Relaxed point defects in Co3Al3Si4 (Im-3m)

Each is one defect in a periodic cell, named by the atoms that it adds and removes. Nearby atoms may have rearranged, and its site needn't be the most stable one. Unless it was free, the lattice is the bulk crystal's, which may come from another functional.

One Co vacancy (Al24Co23Si32), relaxed in PBEsol:
79
Lattice="-8.0348 -8.0348 0 -8.0348 0 8.0348 16.0696 16.0696 -16.0696" pbc="T T T"
Si 9.283 9.354 -14.75
Si 14.731 14.77 -14.77
Co 8.027 8.035 -13.392
Si 10.769 13.353 -13.353
Al 8.037 10.045 -12.05
Co 9.389 12.052 -12.052
Co 4.017 6.716 -12.044
Al 6.024 8.035 -12.038
Si 2.747 5.328 -10.742
Co 8.029 8.035 -10.728
Al 3.978 8.035 -10.003
Al 8.037 12.05 -10.045
Co 4.017 4.025 -9.354
Si 9.283 14.75 -9.354
Si 6.723 6.738 -9.332
Si 6.723 9.332 -9.332
Si 9.321 9.334 -9.334
Al 2.005 3.998 -8.035
Al 3.978 6.066 -8.035
Co 5.305 8.035 -8.035
Al 3.978 10.003 -8.035
Co 8.029 10.728 -8.035
Al 6.024 12.038 -8.035
Co 8.027 13.392 -8.035
Si 1.286 1.3 -6.735
Co 4.017 4.025 -6.716
Si 1.249 6.715 -6.715
Si 6.723 6.738 -6.738
Si 6.723 9.332 -6.738
Co 4.017 12.044 -6.716
Al 3.978 8.035 -6.066
Al 0.002 4.015 -6.024
Co -0.006 0 -5.341
Si -2.704 2.717 -5.318
Si -2.718 5.306 -5.306
Si 2.747 5.328 -5.328
Si 2.747 10.742 -5.328
Al -2.011 0 -4.031
Al 0.002 2.01 -4.019
Co -1.313 4.017 -4.017
Co 1.354 4.017 -4.017
Al 0.002 6.024 -4.015
Co 4.017 6.716 -4.025
Al 2.005 8.035 -3.998
Co 4.017 9.354 -4.025
Si -5.301 -2.716 -2.716
Co -0.008 0 -2.678
Si -5.301 2.716 -2.716
Si -2.718 2.729 -2.729
Si -2.704 5.318 -2.717
Al -4.029 0 -2.01
Al 0.002 4.019 -2.01
Si -1.339 -1.3 -1.3
Si -1.339 1.3 -1.3
Si 1.249 1.32 -1.32
Si 1.286 6.735 -1.3
Al -6.03 -3.998 0
Al -4.029 -2.01 0
Co -5.36 0 0
Co -2.716 0 0
Al -4.029 2.01 0
Co -0.008 2.678 0
Al -2.011 4.031 0
Co -0.006 5.341 0
Si -6.749 -1.3 1.3
Si -1.339 1.3 1.3
Al -8.033 -4.015 2.01
Al -4.029 0 2.01
Si -10.753 -5.306 2.729
Si -10.739 -2.717 2.717
Si -5.301 2.716 2.716
Co -12.053 -6.716 4.025
Co -9.348 -4.017 4.017
Al -8.033 -2.01 4.015
Al -6.03 0 3.998
Si -13.323 -5.328 5.328
Si -10.739 -5.318 5.318
Si -10.753 -2.729 5.306
Co -12.053 -4.025 6.716

One Al vacancy (Al23Co24Si32), relaxed in PBEsol:
79
Lattice="-8.0348 -8.0348 0 -8.0348 0 8.0348 16.0696 16.0696 -16.0696" pbc="T T T"
Si 9.297 9.327 -14.761
Si 14.747 14.783 -14.797
Co 12.057 12.059 -14.746
Co 8 8.035 -13.395
Si 10.773 13.349 -13.347
Co 4.021 6.72 -12.052
Al 6.039 8.035 -12.052
Al 8.221 9.978 -12.052
Co 9.388 12.054 -12.052
Si 2.738 5.315 -10.757
Co 8 8.035 -10.709
Al 4.017 8.035 -10.033
Al 8.042 12.032 -10.046
Co 4.022 4.024 -9.358
Si 6.712 6.748 -9.307
Si 6.712 9.321 -9.307
Si 9.297 9.327 -9.343
Si 9.314 14.774 -9.332
Co -0.004 2.694 -8.028
Al 2.009 4.017 -8.035
Al 4.011 6.029 -8.014
Co 2.664 8.035 -8.036
Co 5.3 8.035 -7.998
Al 4.011 10.041 -8.014
Al 6.026 12.052 -8.035
Co 8.03 13.375 -8.041
Si 1.28 1.295 -6.738
Si 1.262 6.743 -6.726
Si 6.72 6.741 -6.726
Si 6.72 9.329 -6.726
Al 0.007 4.038 -6.023
Al 3.831 8.035 -5.961
Co -0.004 0 -5.332
Si -2.694 2.745 -5.304
Si -2.702 5.327 -5.311
Si 2.756 5.326 -5.31
Si 2.756 10.743 -5.31
Co -3.983 -1.343 -4.017
Al -2.022 0 -4.017
Co -3.983 1.343 -4.017
Al 0.001 2.019 -4.017
Co 1.353 4.016 -4.017
Co -1.282 4.054 -4.017
Al 0.186 6.092 -4.017
Si -5.279 -2.709 -2.725
Co -0.004 0 -2.703
Si -5.279 2.709 -2.725
Si -2.694 2.745 -2.731
Si -2.702 5.327 -2.724
Al -4.203 0 -2.074
Al 0.007 4.038 -2.012
Si -1.315 -1.294 -1.309
Si -1.315 1.294 -1.309
Si 1.28 1.295 -1.297
Si 1.262 6.743 -1.309
Al -6.026 -4.017 0
Co -8.039 -2.694 0.007
Al -4.024 -2.006 -0.021
Co -5.371 0 0.002
Co -2.735 0 -0.036
Al -4.024 2.006 -0.021
Co -0.004 2.694 -0.007
Al -2.009 4.017 0
Si -6.755 -1.295 1.297
Si -1.323 1.287 1.272
Co -4.013 4.011 1.323
Al -8.028 -4.038 2.012
Al -4.018 0 1.998
Si -10.737 -5.327 2.724
Si -10.729 -2.745 2.731
Si -5.297 2.72 2.722
Co -12.048 -6.72 4.017
Co -9.317 -4.054 4.017
Al -8.034 -2.019 4.017
Al -6.026 0 4.017
Si -13.332 -5.315 5.313
Si -10.737 -5.327 5.311
Si -10.729 -2.745 5.304
Co -12.048 -4.024 6.712

One Si vacancy (Al24Co24Si31), relaxed in PBEsol:
79
Lattice="-8.0348 -8.0348 0 -8.0348 0 8.0348 16.0696 16.0696 -16.0696" pbc="T T T"
Si 14.773 14.773 -14.793
Co 12.038 12.038 -14.73
Co 8.025 8.025 -13.399
Si 5.325 5.325 -13.346
Si 10.769 10.769 -13.335
Si 10.772 13.373 -13.332
Al 6.044 8.042 -12.054
Al 8.038 10.038 -12.089
Co 9.374 12.038 -12.066
Co 4.026 6.729 -12.044
Si 2.738 2.738 -10.732
Si 2.723 5.325 -10.744
Si 5.324 5.324 -10.745
Co 8.044 8.044 -10.73
Al 8.036 12.039 -10.053
Al 4.016 8.042 -10.025
Co 4.026 4.026 -9.34
Si 6.739 6.739 -9.331
Si 6.739 9.329 -9.33
Si 9.333 9.333 -9.336
Si 9.312 14.773 -9.331
Co 0.005 2.692 -8.029
Al 2.014 4.032 -8.027
Al 4.016 6.044 -8.027
Co 2.671 8.025 -8.044
Co 5.339 8.044 -8.026
Al 3.98 10.038 -8.031
Al 6.016 12.039 -8.033
Co 8.026 13.355 -8.043
Si 1.273 6.775 -6.762
Si 1.291 1.291 -6.744
Co 4.024 4.024 -6.701
Si 6.739 6.739 -6.74
Si 6.733 9.333 -6.737
Al 0.008 4.032 -6.021
Al 3.98 8.038 -6.032
Si -2.715 -2.715 -5.299
Co 0.005 0.005 -5.343
Si -2.697 2.738 -5.297
Si 2.735 2.735 -5.3
Si 2.724 5.326 -5.311
Al 2.003 8.038 -4.055
Al -2.019 0.002 -4.031
Al 0.008 2.014 -4.003
Co -1.305 4.026 -4.009
Co 1.333 4.024 -4.01
Al 0.008 6.044 -4.019
Co 4.017 6.719 -4.017
Co 4.004 9.374 -4.031
Si -5.311 -5.311 -2.709
Si -5.299 -2.715 -2.715
Si -2.712 -2.712 -2.712
Co -0.009 -0.009 -2.714
Si -2.71 2.723 -2.71
Al -4.031 0.002 -2.019
Al 0.008 4.016 -1.99
Si -6.762 -6.762 -1.26
Co -4.017 -4.017 -1.316
Si -1.305 -1.305 -1.305
Si -1.296 1.277 -1.296
Si 1.294 6.739 -1.295
Al -6.032 -4.055 0.004
Co -8.026 -2.696 0.009
Al -4.031 -2.019 0.002
Co -5.343 0.005 0.005
Co -2.714 -0.009 -0.009
Al -4.003 2.014 0.008
Co -0.009 2.671 -0.009
Al -1.99 4.016 0.008
Si -9.294 -6.762 1.273
Si -6.737 -1.301 1.298
Al -8.031 -4.055 2.003
Al -4.003 0.008 2.014
Si -10.744 -5.311 2.724
Co -12.045 -6.701 4.024
Co -9.351 -4.017 4.017
Al -8.033 -2.019 4.004
Al -6.021 0.008 4.032
Si -10.75 -5.299 5.319
